Relaxed structures from a DFT study of a vacancy of N in Si3N4 (P63/m)

They can include metastable forms and reference structures, such as a clean host or a free molecule. Learned potentials proposed many of the starting structures, and made any amorphous part.

A periodic cell (N95Si72, net moment 1 μB), relaxed in HSE06:
167
Lattice="0 -13.173 0 11.4082 -6.5865 0 -3.8027 6.5865 11.6245" pbc="T T T"
N 8.643 -15.361 0.734
Si 5.409 -14.683 0.716
Si 10.042 -14.338 0.732
N 5.226 -12.959 0.727
N 1.375 -11.262 0.702
N 8.972 -11.205 0.736
Si -0.2 -10.519 0.718
Si 7.394 -10.478 0.738
N 0.012 -8.799 0.73
N 4.815 -8.761 0.722
N 7.593 -8.761 0.729
Si 1.596 -8.109 0.726
Si 9.186 -8.097 0.729
Si 6.207 -7.723 0.715
N 1.406 -6.384 0.726
N 9.005 -6.374 0.726
N 5.173 -4.611 0.73
Si 3.587 -3.924 0.722
N 1.012 -2.175 0.723
N 3.82 -2.211 0.66
Si 2.431 -1.178 0.713
N 10.396 -17.591 2.175
Si 7.819 -15.847 2.181
N 6.233 -15.139 2.176
N 2.41 -13.397 2.167
N 10.009 -13.385 2.185
Si 5.189 -12.015 2.182
Si 2.217 -11.672 2.166
Si 9.815 -11.659 2.186
N 3.803 -10.981 2.175
N 6.587 -10.988 2.188
Si 4.014 -9.264 2.177
N 2.428 -8.561 2.18
N 10.029 -8.555 2.178
N 6.188 -6.788 2.177
Si 1.378 -5.432 2.179
Si 8.986 -5.429 2.179
Si 6.014 -5.064 2.179
N -0.003 -4.391 2.182
N 2.781 -4.408 2.178
N 7.605 -4.389 2.18
Si 0.207 -2.674 2.178
N 8.623 -15.348 3.636
Si 5.396 -14.69 3.628
Si 10.033 -14.336 3.639
N 5.214 -12.966 3.633
N 1.379 -11.214 3.619
N 8.981 -11.218 3.645
Si -0.205 -10.507 3.627
Si 7.399 -10.501 3.642
N 0.006 -8.79 3.647
N 4.822 -8.762 3.63
N 7.607 -8.783 3.634
Si 1.596 -8.108 3.635
Si 9.196 -8.106 3.633
Si 6.225 -7.742 3.629
N 1.414 -6.382 3.632
N 9.013 -6.38 3.632
N 5.177 -4.618 3.633
Si 3.593 -3.912 3.628
N 1.016 -2.176 3.631
N 3.806 -2.196 3.615
Si 2.422 -1.16 3.629
Si 5.185 -12.015 5.086
Si 2.213 -11.653 5.078
N 3.803 -10.976 5.082
N 6.593 -11.003 5.093
Si 4.018 -9.261 5.085
N 2.431 -8.555 5.089
N -1.389 -6.811 5.099
N 6.202 -6.795 5.085
Si 1.385 -5.43 5.083
Si 8.982 -5.431 5.085
Si -1.587 -5.086 5.098
Si 6.012 -5.069 5.087
N -0.001 -4.395 5.088
N 2.782 -4.4 5.08
N 7.603 -4.39 5.086
Si 0.211 -2.678 5.085
Si 7.812 -2.673 5.088
N -1.375 -1.974 5.085
N 6.226 -1.967 5.085
N 2.386 -0.204 5.08
N -1.019 2.175 5.08
N 8.617 -15.348 6.543
N 5.203 -12.96 6.539
N 1.371 -11.2 6.526
Si -0.215 -10.512 6.536
Si 7.405 -10.518 6.549
N 4.84 -8.774 6.532
N 7.617 -8.798 6.54
Si 1.607 -8.097 6.548
Si 9.201 -8.109 6.539
Si 6.239 -7.751 6.536
N 1.424 -6.373 6.538
N 9.011 -6.383 6.537
N 5.168 -4.616 6.536
Si 3.591 -3.891 6.53
N 1.012 -2.175 6.54
N 3.791 -2.174 6.531
Si 5.384 -1.51 6.535
Si 2.404 -1.137 6.545
N 8.98 -11.263 6.562
N 0.018 -8.799 6.604
Si -1.371 -7.765 6.553
Si 5.169 -12.014 7.993
N 3.787 -10.971 7.998
N 6.58 -11.002 7.996
Si 4.037 -9.262 7.99
N 2.474 -8.52 7.983
N -1.325 -6.871 8.03
N 6.201 -6.799 7.991
Si 1.4 -5.406 7.982
Si -1.576 -5.136 8.012
Si 5.999 -5.073 7.993
N -0.005 -4.404 7.992
N 2.784 -4.371 7.98
N 7.587 -4.394 7.989
Si 0.204 -2.685 7.992
Si 7.792 -2.675 7.993
N -1.374 -1.971 7.992
N 6.208 -1.97 7.987
N 2.353 -0.175 8.001
Si -2.439 1.155 7.99
Si 2.176 1.562 8.003
N -1.044 2.185 7.978
Si 7.401 -10.517 9.445
N 4.842 -8.771 9.445
N 7.616 -8.797 9.446
Si 1.665 -8.03 9.445
Si -1.274 -7.939 9.445
Si 6.24 -7.748 9.446
N 1.513 -6.311 9.445
N -2.433 -4.672 9.445
N 5.159 -4.624 9.447
Si 3.584 -3.893 9.446
N 1.013 -2.184 9.444
N 3.788 -2.175 9.443
Si -2.208 -1.521 9.445
Si 5.382 -1.512 9.444
Si 2.401 -1.141 9.442
N -2.406 0.204 9.444
N 5.198 0.211 9.445
N 1.316 2.103 9.441
Si -0.325 2.825 9.442
N -2.843 4.426 9.445
Si 5.169 -12.014 10.896
N 3.787 -10.971 10.89
N 6.58 -11.002 10.895
Si 4.037 -9.262 10.9
N 2.474 -8.519 10.906
N -1.326 -6.871 10.86
N 6.201 -6.8 10.902
Si 1.4 -5.406 10.907
Si -1.576 -5.136 10.877
Si 5.999 -5.073 10.902
N -0.005 -4.404 10.896
N 2.784 -4.372 10.912
N 7.587 -4.394 10.903
Si 0.204 -2.685 10.896
Si 7.792 -2.675 10.897
N -1.374 -1.971 10.897
N 6.208 -1.97 10.902
N 2.354 -0.175 10.883
Si -2.439 1.155 10.897
Si 2.176 1.563 10.88
N -1.044 2.186 10.905

A periodic cell (N95Si72, charge +3), relaxed in HSE06:
167
Lattice="0 -13.173 0 11.4082 -6.5865 0 -3.8027 6.5865 11.6245" pbc="T T T"
N 8.602 -15.314 0.727
Si 6.031 -14.39 0.726
Si 10.041 -14.315 0.728
Si 1.842 -13.928 0.726
N 5.256 -12.928 0.725
N 1.356 -11.239 0.727
N 8.958 -11.218 0.726
Si -0.229 -10.493 0.728
Si 7.388 -10.488 0.724
N 0 -8.782 0.73
N 7.605 -8.782 0.722
N 4.819 -8.735 0.726
Si 1.596 -8.125 0.728
Si 9.191 -8.117 0.724
Si 6.237 -7.741 0.724
N 1.45 -6.379 0.727
N 9.039 -6.393 0.726
N 5.189 -4.674 0.725
Si 3.536 -4.614 0.726
N 0.963 -2.157 0.725
N 10.384 -17.574 2.183
Si 7.893 -15.894 2.211
N 6.31 -15.11 2.195
N 10.011 -13.378 2.183
N 2.325 -13.327 2.195
Si 5.184 -11.969 2.213
Si 9.784 -11.66 2.183
Si 2.213 -11.564 2.211
N 3.807 -10.953 2.166
N 6.589 -10.986 2.183
Si 4.024 -9.229 2.183
N 2.422 -8.566 2.183
N 10.022 -8.56 2.183
N 6.205 -6.799 2.183
Si 1.303 -5.475 2.211
Si 9.009 -5.456 2.183
Si 6.056 -5.091 2.213
N 2.773 -4.496 2.194
N -0.024 -4.399 2.166
N 7.624 -4.407 2.166
Si 0.168 -2.699 2.213
N 3.803 -2.195 3.481
N 8.654 -15.36 3.647
Si 5.389 -14.673 3.626
Si 10.044 -14.32 3.649
N 5.189 -12.958 3.623
N 1.37 -11.171 3.647
N 8.974 -11.208 3.637
Si -0.226 -10.488 3.649
Si 7.396 -10.493 3.645
N 0 -8.782 3.64
N 4.82 -8.754 3.637
N 7.605 -8.782 3.636
Si 1.59 -8.125 3.649
Si 9.192 -8.108 3.645
Si 6.229 -7.745 3.645
N 1.384 -6.401 3.647
N 9.023 -6.383 3.636
N 5.197 -4.601 3.623
Si 3.612 -3.917 3.626
N 1.022 -2.199 3.623
Si 2.407 -1.169 3.626
Si 5.181 -12.012 5.096
Si 2.21 -11.652 5.091
N 3.8 -10.978 5.08
N 6.583 -10.998 5.086
Si 4.013 -9.26 5.091
N 2.426 -8.562 5.097
N -1.404 -6.791 5.097
N 6.198 -6.788 5.086
Si 1.381 -5.433 5.091
Si 8.987 -5.431 5.09
Si -1.592 -5.067 5.091
Si 6.02 -5.067 5.096
N 0.002 -4.393 5.079
N 2.79 -4.406 5.063
N 7.606 -4.388 5.079
Si 0.207 -2.68 5.096
Si 7.817 -2.674 5.091
N -1.372 -1.973 5.086
N 6.224 -1.967 5.063
N 2.394 -0.213 5.063
N -1.022 2.18 5.097
N 8.621 -15.343 6.54
N 5.207 -12.97 6.536
N 1.372 -11.208 6.54
N 8.978 -11.208 6.539
Si -0.211 -10.499 6.548
Si 7.394 -10.498 6.538
N 4.818 -8.758 6.539
N 7.605 -8.782 6.539
Si 1.592 -8.106 6.548
Si 9.197 -8.107 6.538
Si -1.382 -7.741 6.548
Si 6.225 -7.741 6.538
N 1.415 -6.381 6.54
N 9.02 -6.38 6.539
N 5.178 -4.611 6.536
Si 3.593 -3.912 6.528
N 1.023 -2.179 6.536
N 3.803 -2.195 6.497
Si 5.394 -1.519 6.528
Si 2.421 -1.155 6.528
N 0 -8.782 6.579
Si 5.184 -12.019 7.987
N 3.803 -10.976 7.997
N 6.583 -10.999 7.988
Si 4.015 -9.261 7.985
N 2.42 -8.556 8.013
N -1.405 -6.799 8.013
N 6.196 -6.788 7.988
Si 1.38 -5.424 7.98
Si -1.592 -5.065 7.985
Si 6.013 -5.066 7.987
N -0.001 -4.391 7.997
N 2.782 -4.408 7.982
N 7.607 -4.391 7.997
Si 0.212 -2.674 7.987
Si 7.811 -2.679 7.98
N -1.371 -1.972 7.988
N 6.23 -1.973 7.982
N 2.397 -0.205 7.982
Si -2.423 1.154 7.985
Si 2.218 1.517 7.981
N -1.014 2.183 8.013
Si 7.38 -10.488 9.432
N 4.851 -8.775 9.431
N 7.605 -8.782 9.449
Si 6.241 -7.733 9.432
N -2.432 -4.584 9.431
N 5.171 -4.619 9.44
Si 3.594 -3.906 9.427
N 1.019 -2.168 9.44
N 3.803 -2.195 9.426
Si -2.213 -1.538 9.432
Si 5.388 -1.521 9.427
Si 2.426 -1.159 9.427
N -2.42 0.186 9.431
N 5.217 0.202 9.44
Si 1.586 -8.087 9.45
Si -1.395 -7.755 9.45
N 1.39 -6.371 9.451
N 1.393 1.982 9.451
Si -0.192 2.67 9.45
N -2.783 4.39 9.451
N 0 -8.782 9.596
Si 5.206 -12.043 10.894
N 3.821 -10.994 10.91
N 6.581 -10.989 10.898
Si 4.09 -9.308 10.866
N 2.506 -8.524 10.882
N 6.207 -6.791 10.898
N -1.476 -6.74 10.882
Si 1.382 -5.382 10.862
Si 5.981 -5.073 10.894
Si -1.589 -4.977 10.866
N 0.005 -4.366 10.91
N 2.787 -4.399 10.889
N 7.581 -4.399 10.91
Si 7.773 -2.698 10.862
Si 0.221 -2.642 10.894
N -1.379 -1.979 10.898
N 6.219 -1.974 10.889
N 2.403 -0.214 10.889
Si -2.501 1.112 10.866
Si 2.253 1.495 10.862
N -1.03 2.092 10.882

A periodic cell (N95Si72, charge -3), relaxed in HSE06:
167
Lattice="0 -13.173 0 11.4082 -6.5865 0 -3.8027 6.5865 11.6245" pbc="T T T"
N 8.617 -15.338 0.738
Si 5.398 -14.679 0.747
Si 10.022 -14.327 0.73
N 5.223 -12.955 0.704
N 1.383 -11.196 0.734
N 8.983 -11.199 0.717
Si -0.202 -10.486 0.742
Si 7.401 -10.476 0.706
N 0.007 -8.768 0.748
N 4.824 -8.758 0.726
N 7.612 -8.761 0.706
Si 1.599 -8.1 0.732
Si 9.206 -8.083 0.698
Si 6.226 -7.732 0.72
N 1.419 -6.375 0.724
N 5.176 -4.615 0.728
Si 3.596 -3.903 0.731
N 1.014 -2.181 0.714
N 3.801 -2.188 0.724
Si 2.415 -1.156 0.728
N 9.025 -6.36 0.751
N 6.596 -10.955 2.145
N 10.394 -17.571 2.192
Si 7.793 -15.834 2.197
N 6.213 -15.147 2.194
N 2.369 -13.381 2.179
N 9.999 -13.379 2.182
Si 5.209 -12.005 2.176
Si 2.222 -11.652 2.189
Si 9.818 -11.653 2.172
N 3.806 -10.973 2.156
Si 4.023 -9.268 2.183
N 2.438 -8.55 2.181
N 10.037 -8.549 2.164
N 6.183 -6.787 2.178
Si 1.388 -5.431 2.181
Si 8.989 -5.418 2.191
Si 6.012 -5.058 2.184
N 0.004 -4.398 2.164
N 2.788 -4.409 2.181
N 7.604 -4.385 2.192
Si 0.206 -2.679 2.167
N 8.624 -15.354 3.64
Si 10.019 -14.336 3.637
N 5.261 -12.932 3.565
N 1.378 -11.194 3.632
N 8.993 -11.194 3.614
Si -0.204 -10.498 3.644
Si 7.396 -10.483 3.618
N 0.004 -8.781 3.642
N 4.824 -8.776 3.636
N 7.615 -8.758 3.596
Si 1.604 -8.119 3.642
Si 9.199 -8.096 3.619
Si 6.22 -7.746 3.633
N 1.406 -6.393 3.626
N 9.028 -6.37 3.64
N 5.17 -4.624 3.634
Si 3.595 -3.893 3.642
N 1.011 -2.203 3.622
N 3.796 -2.184 3.63
Si 2.41 -1.161 3.64
Si 5.396 -14.624 3.697
N 6.613 -10.962 5.037
Si 2.221 -11.672 5.092
N 3.806 -11.05 5.087
Si 4.035 -9.353 5.091
N 2.448 -8.58 5.085
N -1.414 -6.797 5.086
N 6.191 -6.798 5.086
Si 1.377 -5.444 5.082
Si 8.983 -5.423 5.094
Si -1.61 -5.07 5.084
Si 6.011 -5.064 5.09
N -0.009 -4.408 5.077
N 2.783 -4.445 5.073
N 7.603 -4.393 5.092
Si 0.198 -2.688 5.081
Si 7.759 -2.649 5.1
N -1.385 -1.975 5.076
N 6.218 -1.95 5.115
N 2.271 -0.226 5.079
N -1.014 2.173 5.092
Si 5.247 -12.182 5.285
N 8.635 -15.368 6.537
N 1.37 -11.199 6.54
N 8.972 -11.208 6.538
Si -0.204 -10.501 6.543
Si 7.341 -10.532 6.538
N 0.006 -8.783 6.542
N 4.823 -8.795 6.542
N 7.6 -8.787 6.538
Si 1.612 -8.13 6.541
Si 9.181 -8.119 6.536
Si -1.39 -7.755 6.539
Si 6.216 -7.761 6.539
N 1.41 -6.399 6.534
N 9.022 -6.385 6.542
N 5.159 -4.656 6.536
Si 3.586 -3.921 6.534
N 0.977 -2.195 6.535
N 3.721 -2.247 6.534
Si 2.402 -1.174 6.537
Si 5.153 -1.129 6.537
Si 5.24 -12.178 7.794
N 3.802 -11.045 7.998
N 6.612 -10.963 8.039
Si 4.031 -9.349 7.994
N 2.445 -8.579 7.997
N -1.415 -6.798 7.993
N 6.192 -6.799 7.992
Si 1.378 -5.444 7.986
Si -1.609 -5.07 7.991
Si 6.011 -5.065 7.982
N -0.008 -4.408 7.991
N 2.783 -4.444 7.993
N 7.602 -4.393 7.987
Si 0.2 -2.688 7.99
Si 7.76 -2.648 7.973
N -1.385 -1.975 7.997
N 6.221 -1.94 7.955
N 2.27 -0.224 7.994
Si -2.426 1.163 7.99
Si 2.219 1.503 7.99
N -1.015 2.172 7.996
N 0.001 -8.782 9.445
N 4.819 -8.773 9.45
Si 1.601 -8.118 9.444
Si -1.39 -7.75 9.443
Si 6.218 -7.749 9.444
N 1.407 -6.392 9.439
N 5.172 -4.623 9.437
Si 3.596 -3.889 9.424
N 1.014 -2.199 9.447
N 3.799 -2.18 9.436
Si 5.396 -1.445 9.373
Si 2.413 -1.157 9.432
N -2.381 0.215 9.447
Si -0.207 2.675 9.446
N -2.783 4.4 9.435
Si 7.397 -10.486 9.457
N 7.615 -8.76 9.48
N -2.415 -4.608 9.461
Si -2.21 -1.513 9.45
N 5.258 0.246 9.513
N 1.374 1.979 9.45
Si 5.204 -11.999 10.901
N 3.802 -10.968 10.929
N 6.595 -10.955 10.929
Si 4.011 -9.261 10.906
N 2.426 -8.552 10.907
N -1.416 -6.795 10.898
N 6.188 -6.791 10.899
Si 1.394 -5.432 10.885
Si -1.586 -5.067 10.904
Si 6.011 -5.062 10.886
N 0.007 -4.396 10.897
N 2.791 -4.4 10.88
N 7.604 -4.39 10.893
Si 0.216 -2.682 10.9
Si 7.794 -2.664 10.877
N -1.367 -1.964 10.904
N 6.219 -1.968 10.877
N 2.371 -0.202 10.893
Si -2.42 1.165 10.896
Si 2.218 1.526 10.894
N -1.016 2.181 10.903

A periodic cell (N95Si72, charge -2, net moment 1 μB), relaxed in HSE06:
167
Lattice="0 -13.173 0 11.4082 -6.5865 0 -3.8027 6.5865 11.6245" pbc="T T T"
N 8.623 -15.355 0.734
Si 5.391 -14.684 0.724
Si 10.023 -14.314 0.726
N 5.202 -12.965 0.722
N 1.375 -11.205 0.729
Si -0.21 -10.492 0.729
Si 7.43 -10.53 0.691
N 0.001 -8.782 0.738
N 4.822 -8.76 0.72
N 7.617 -8.792 0.723
Si 1.587 -8.096 0.722
Si 9.198 -8.104 0.72
Si 6.241 -7.757 0.71
N 1.391 -6.372 0.727
N 9.006 -6.372 0.727
N 5.165 -4.629 0.705
Si 3.578 -3.919 0.717
N 1.026 -2.18 0.733
N 3.803 -2.2 0.725
Si 2.422 -1.158 0.728
N 8.986 -11.228 0.837
N 10.39 -17.587 2.183
Si 7.814 -15.85 2.18
N 6.231 -15.139 2.179
N 2.394 -13.382 2.183
N 10.02 -13.396 2.205
Si 5.191 -12.011 2.168
Si 2.213 -11.657 2.18
Si 9.827 -11.67 2.218
N 3.799 -10.977 2.178
N 6.581 -10.989 2.174
Si 4.015 -9.262 2.17
N 2.429 -8.549 2.176
N 10.045 -8.543 2.179
N 6.204 -6.804 2.163
Si 1.381 -5.431 2.185
Si 8.982 -5.432 2.178
Si 6.009 -5.079 2.152
N 0.009 -4.392 2.214
N 2.786 -4.414 2.179
N 7.6 -4.394 2.169
Si 0.213 -2.679 2.181
N 8.626 -15.355 3.635
Si 5.396 -14.689 3.633
Si 10.032 -14.338 3.644
N 5.208 -12.964 3.627
N 1.373 -11.213 3.634
Si -0.21 -10.505 3.637
Si 7.402 -10.511 3.621
N 0.006 -8.792 3.646
N 4.82 -8.765 3.625
N 7.616 -8.794 3.622
Si 1.593 -8.105 3.633
Si 9.202 -8.11 3.63
Si 6.235 -7.755 3.616
N 1.415 -6.382 3.639
N 9.017 -6.384 3.63
N 5.179 -4.628 3.592
Si 3.597 -3.92 3.638
N 1.019 -2.173 3.638
N 3.807 -2.198 3.629
Si 2.426 -1.16 3.637
N 8.985 -11.216 3.672
Si 6.021 -5.085 5.045
Si 5.182 -12.014 5.081
Si 2.208 -11.66 5.089
N 3.796 -10.977 5.079
N 6.587 -10.997 5.083
Si 4.013 -9.262 5.081
N 2.426 -8.559 5.086
N -1.403 -6.801 5.098
N 6.217 -6.81 5.056
Si 1.391 -5.425 5.097
Si 8.98 -5.435 5.085
Si -1.588 -5.074 5.11
N 0 -4.392 5.1
N 2.778 -4.398 5.086
N 7.611 -4.393 5.056
Si 0.215 -2.677 5.093
Si 7.815 -2.68 5.09
N -1.369 -1.961 5.09
N 6.239 -1.953 5.084
N 2.397 -0.21 5.089
N -1.017 2.165 5.087
N 5.18 -4.641 6.427
N 8.631 -15.357 6.538
N 5.201 -12.956 6.533
N 1.364 -11.214 6.54
Si -0.225 -10.507 6.548
Si 7.396 -10.494 6.537
N 0 -8.79 6.546
N 4.819 -8.768 6.528
N 7.608 -8.782 6.528
Si 1.588 -8.099 6.541
Si 9.193 -8.098 6.543
Si -1.381 -7.747 6.55
Si 6.222 -7.728 6.536
N 1.404 -6.38 6.543
N 8.994 -6.374 6.541
N 1.019 -2.171 6.542
N 3.812 -2.201 6.532
Si 5.394 -1.514 6.543
Si 2.437 -1.167 6.545
N 8.981 -11.207 6.556
Si 3.625 -3.94 6.57
Si 5.179 -12.005 7.989
N 3.792 -10.97 7.986
N 6.585 -10.985 7.99
Si 4.013 -9.252 7.991
N 2.423 -8.556 7.992
N -1.414 -6.793 7.999
N 6.169 -6.785 7.966
Si 1.434 -5.408 8.006
Si -1.579 -5.064 8.005
N 2.848 -4.452 8.021
N 0.011 -4.39 7.998
N 7.537 -4.363 7.989
Si 0.217 -2.674 7.999
Si 7.804 -2.673 7.995
N -1.375 -1.959 7.995
N 6.265 -1.89 7.987
N 2.401 -0.213 7.992
Si -2.505 1.178 7.994
Si 2.206 1.507 7.992
N -1.055 2.172 7.99
Si 5.84 -4.992 8.053
Si 7.391 -10.476 9.446
N -0.005 -8.791 9.447
N 4.818 -8.757 9.443
N 7.594 -8.762 9.445
Si 1.584 -8.101 9.445
Si 6.208 -7.684 9.444
N 1.393 -6.386 9.444
Si 4.045 -4.008 9.442
N 1.017 -2.161 9.444
N 3.85 -2.188 9.441
Si -2.224 -1.501 9.445
Si 5.403 -1.491 9.444
Si 2.463 -1.198 9.44
N -2.434 0.221 9.446
N 5.215 0.238 9.443
N 1.354 1.959 9.437
Si -0.239 2.664 9.444
N -2.778 4.409 9.447
Si -1.383 -7.744 9.45
N -2.429 -4.608 9.452
Si 5.845 -4.99 10.835
Si 5.179 -12.006 10.898
N 3.792 -10.971 10.893
N 6.585 -10.986 10.902
Si 4.013 -9.253 10.896
N 2.424 -8.554 10.898
N -1.415 -6.792 10.903
N 6.169 -6.784 10.921
Si 1.434 -5.408 10.882
Si -1.579 -5.063 10.9
N 2.851 -4.456 10.864
N 0.011 -4.389 10.898
N 7.54 -4.363 10.906
Si 0.216 -2.673 10.888
Si 7.806 -2.672 10.899
N -1.375 -1.96 10.895
N 6.266 -1.891 10.901
N 2.402 -0.214 10.887
Si -2.502 1.179 10.898
Si 2.205 1.506 10.882
N -1.054 2.174 10.898

A periodic cell (N95Si72, charge -1), relaxed in HSE06:
167
Lattice="0 -13.173 0 11.4082 -6.5865 0 -3.8027 6.5865 11.6245" pbc="T T T"
N 8.622 -15.342 0.723
Si 5.393 -14.689 0.724
Si 10.01 -14.288 0.715
N 5.2 -12.968 0.727
N 1.372 -11.192 0.73
Si -0.215 -10.479 0.727
Si 7.401 -10.522 0.724
N -0.012 -8.759 0.715
N 4.825 -8.764 0.72
N 7.614 -8.796 0.725
Si 1.586 -8.094 0.718
Si 9.199 -8.11 0.727
Si 6.242 -7.759 0.711
N 1.384 -6.371 0.723
N 9.018 -6.38 0.725
N 5.165 -4.65 0.684
Si 3.583 -3.924 0.708
N 1.03 -2.183 0.736
N 3.806 -2.206 0.723
Si 2.428 -1.158 0.73
N 8.974 -11.19 0.894
Si 6.014 -5.08 2.131
N 10.389 -17.578 2.181
Si 7.818 -15.847 2.174
N 6.232 -15.141 2.177
N 2.394 -13.38 2.183
N 10.011 -13.383 2.202
Si 5.177 -12.017 2.178
Si 2.206 -11.654 2.181
N 3.793 -10.976 2.181
N 6.566 -10.988 2.191
Si 4.012 -9.262 2.171
N 2.426 -8.549 2.171
N 10.043 -8.546 2.184
N 6.209 -6.804 2.16
Si 1.38 -5.431 2.182
Si 8.987 -5.431 2.175
N 0.009 -4.388 2.218
N 2.784 -4.416 2.167
N 7.604 -4.392 2.156
Si 0.215 -2.674 2.188
Si 9.831 -11.659 2.262
N 8.627 -15.351 3.629
Si 5.396 -14.691 3.631
Si 10.032 -14.335 3.642
N 5.207 -12.966 3.635
N 1.372 -11.212 3.638
Si -0.21 -10.502 3.637
Si 7.392 -10.505 3.638
N 0.005 -8.789 3.64
N 4.818 -8.762 3.625
N 7.613 -8.79 3.63
Si 1.593 -8.106 3.631
Si 9.201 -8.107 3.634
Si 6.231 -7.753 3.617
N 1.408 -6.384 3.634
N 9.018 -6.381 3.628
N 5.177 -4.623 3.564
Si 3.592 -3.918 3.621
N 1.018 -2.17 3.642
N 3.806 -2.199 3.627
Si 2.426 -1.158 3.637
N 8.975 -11.211 3.695
Si 6.028 -5.074 5
N 7.615 -4.389 5.048
Si 5.182 -12.016 5.088
Si 2.21 -11.661 5.091
N 3.798 -10.976 5.088
N 6.58 -10.988 5.097
Si 4.014 -9.259 5.083
N 2.426 -8.56 5.084
N -1.405 -6.798 5.101
N 6.207 -6.798 5.057
Si 1.377 -5.431 5.09
Si 8.985 -5.432 5.08
Si -1.595 -5.071 5.128
N -0.007 -4.392 5.104
N 2.765 -4.401 5.069
Si 0.211 -2.676 5.095
Si 7.819 -2.675 5.082
N -1.374 -1.96 5.095
N 6.241 -1.957 5.082
N 2.402 -0.211 5.09
N -1.015 2.167 5.087
N 5.171 -4.603 6.367
N 8.635 -15.359 6.535
N 5.212 -12.964 6.539
N 1.364 -11.236 6.548
Si -0.218 -10.512 6.548
Si 7.388 -10.479 6.549
N 0.003 -8.794 6.546
N 4.818 -8.754 6.535
Si 1.591 -8.104 6.539
Si 9.191 -8.095 6.547
Si -1.374 -7.748 6.55
Si 6.208 -7.703 6.546
N 1.402 -6.383 6.539
N 8.989 -6.371 6.539
Si 3.598 -3.933 6.536
N 1.024 -2.176 6.544
N 3.81 -2.207 6.532
Si 5.396 -1.521 6.538
Si 2.438 -1.169 6.543
N 8.975 -11.193 6.569
N 7.594 -8.76 6.553
Si 5.855 -4.945 7.919
Si 5.183 -12.012 7.991
N 3.795 -10.98 7.99
N 6.58 -10.981 8
Si 4.011 -9.259 7.991
N 2.423 -8.561 7.991
N -1.414 -6.792 8.001
N 6.126 -6.727 7.987
Si 1.43 -5.421 8.004
Si -1.58 -5.06 8.012
N 2.873 -4.487 8.013
N 0.016 -4.392 7.999
N 7.538 -4.368 7.983
Si 0.221 -2.675 8.001
Si 7.82 -2.671 7.99
N -1.37 -1.955 7.999
N 6.262 -1.927 7.984
N 2.442 -0.242 8.006
Si -2.492 1.173 7.989
Si 2.213 1.484 7.996
N -1.056 2.173 7.989
N -0.003 -8.796 9.446
N 4.816 -8.752 9.442
N 7.582 -8.743 9.446
Si 1.585 -8.109 9.444
Si 6.194 -7.674 9.443
N 1.398 -6.391 9.445
Si 4.024 -4.105 9.442
N 3.913 -2.29 9.441
N 1.044 -2.186 9.444
Si -2.224 -1.499 9.445
Si 5.43 -1.501 9.445
Si 2.511 -1.256 9.439
N -2.441 0.224 9.443
N 5.221 0.217 9.445
N 1.353 1.937 9.432
Si -0.233 2.659 9.44
N -2.776 4.406 9.447
Si 7.387 -10.467 9.45
Si -1.377 -7.743 9.451
N -2.428 -4.594 9.458
Si 5.184 -12.013 10.899
N 3.796 -10.98 10.886
N 6.582 -10.982 10.901
Si 4.011 -9.259 10.893
N 2.424 -8.56 10.897
N -1.415 -6.79 10.904
N 6.126 -6.727 10.898
Si 1.429 -5.421 10.887
Si -1.58 -5.059 10.905
N 2.874 -4.489 10.872
N 0.016 -4.392 10.901
N 7.54 -4.368 10.909
Si 0.22 -2.675 10.888
Si 7.821 -2.671 10.904
N -1.371 -1.956 10.89
N 6.263 -1.928 10.905
N 2.443 -0.244 10.871
Si -2.491 1.173 10.897
Si 2.213 1.482 10.867
N -1.056 2.174 10.891
Si 5.857 -4.943 10.967
